Relaxed structures from a DFT study of amorphous Co20Si80; melt-quenched

They can include metastable forms, forms that only their symmetry keeps from distorting, and reference structures, such as a clean host or a free molecule. Many lattices were held, and may come from another functional. Learned potentials proposed many of the starting structures, and made any amorphous part.

A cell of the glass (28 Co and 112 Si atoms), relaxed in PBEsol with its volume free:
140
Lattice="12.6184 0 0 0 12.6184 0 0 0 12.6184" pbc="T T T"
Si 8.224 3.189 0.079
Si 6.382 11.211 0.234
Si 9.585 11.994 0.168
Si 10.25 7.627 0.348
Si 1.435 8.454 0.424
Si 7.142 6.279 0.522
Co 10.521 9.892 0.54
Si 10.378 4.032 0.645
Co 0.59 10.606 0.564
Si 4.475 3.914 0.94
Co 4.154 11.462 0.877
Si 0.155 4.928 1.341
Si 4.095 1.199 1.404
Si 3.843 9.278 1.358
Si 1.044 2.621 1.497
Si 3.479 6.453 1.514
Si 8.413 9.75 1.521
Si 11.567 11.699 1.548
Co 2.352 4.476 1.626
Si 2.091 11.976 1.623
Si 11.381 1.802 1.655
Co 6.097 0.218 1.819
Si 7.258 2.161 2.005
Si 9.606 6.024 1.98
Si 8.213 12.059 2.088
Si 5.705 7.342 2.24
Co 2.236 8.108 2.543
Si 6.301 4.277 2.583
Si 10.677 8.978 2.621
Co 7.532 6.123 2.704
Si 1.014 9.95 2.703
Si 3.084 2.697 2.949
Si 4.84 11.232 2.984
Si 1 0.824 3.147
Si 9.433 1.747 3.149
Si 12.614 7.742 3.245
Si 11.521 5.436 3.321
Si 1.905 5.943 3.301
Co 11.427 0.317 3.447
Si 8.415 8.157 3.371
Si 4.198 4.707 3.804
Si 5.572 9.07 3.839
Co 4.036 6.942 3.905
Si 6.639 0.139 3.989
Si 10.466 10.887 4.09
Si 10.126 3.702 4.313
Co 8.886 12.482 4.3
Si 3.131 9.022 4.426
Si 0.241 11.374 4.364
Si 8.541 5.457 4.59
Si 6.288 6.671 4.588
Si 6.155 3.204 4.806
Si 2.346 1.18 5.043
Si 3.749 11.775 4.999
Si 0.542 5.175 5.077
Co 3.812 2.932 5.154
Si 11.862 1.461 5.355
Si 8.223 1.831 5.386
Co 7.275 8.723 5.361
Si 7.726 10.92 5.394
Si 11.85 7.7 5.505
Si 5.119 1.084 5.566
Si 9.4 7.669 5.666
Si 2.79 6.767 5.776
Si 1.698 3.344 6.031
Si 5.474 10.306 6.077
Si 11.635 10.204 6.225
Si 1.555 11.757 6.295
Si 9.963 12.251 6.299
Co 3.083 10.119 6.395
Co 7.609 6.352 6.463
Co 4.961 6.614 6.46
Si 10.392 3.389 6.621
Si 7.358 4.14 6.642
Co 0.77 6.644 6.747
Si 3.93 4.613 6.791
Si 1.201 8.9 6.781
Co 0.954 1.336 6.885
Si 6.346 8.3 7.419
Si 6.634 1.238 7.497
Co 11.039 1.37 7.533
Co 8.585 2.43 7.582
Si 3.765 8.223 7.631
Si 4.561 2.536 7.668
Si 11.688 5.546 7.66
Co 8.619 8.295 7.746
Si 8.588 10.622 7.65
Si 12.26 12.104 7.717
Si 9.355 5.958 7.823
Si 12.6 3.232 7.934
Si 1.852 4.943 8.015
Si 6.5 11.586 8.02
Si 2.885 0.931 8.081
Si 6.045 5.595 8.18
Si 10.606 9.345 8.239
Co 4.941 10.015 8.248
Si 3.143 11.271 8.441
Si 9.145 0.366 8.52
Si 1.811 7.381 8.659
Si 6.962 3.091 9.186
Si 0.152 9.084 9.3
Si 0.962 1.603 9.355
Si 9.204 4.104 9.375
Si 7.283 7.281 9.515
Si 9.806 7.537 9.629
Si 1.079 11.212 9.598
Si 10.558 2.12 9.688
Co 11.961 0.13 9.855
Si 3.165 2.708 9.864
Si 5.102 8.474 9.93
Co 1.105 3.843 9.978
Si 12.24 5.768 10.07
Si 10.656 10.886 10.079
Si 4.582 5.986 10.215
Si 5.495 10.981 10.219
Si 2.275 5.725 10.463
Co 9.552 0.239 10.7
Co 0.977 7.551 10.797
Si 7.885 1.657 10.934
Si 5.391 3.863 10.904
Si 7.829 11.386 10.92
Si 2.952 8.644 11.126
Si 7.645 4.93 11.154
Si 10.185 5.532 11.331
Si 4.148 12.605 11.289
Si 12.029 3.431 11.434
Co 8.49 7.128 11.442
Si 9.176 9.361 11.352
Si 12.149 9.381 11.634
Si 0.543 12.333 11.757
Si 11.24 1.152 11.946
Co 4.132 2.255 11.887
Si 2.59 10.796 11.932
Co 5.018 9.464 12.013
Si 2.23 3.762 12.065
Si 6.097 1.197 12.378
Si 4.94 7.139 12.381
Si 7.052 8.677 12.426
Si 2.125 1.325 12.453
Si 12.342 6.672 12.459
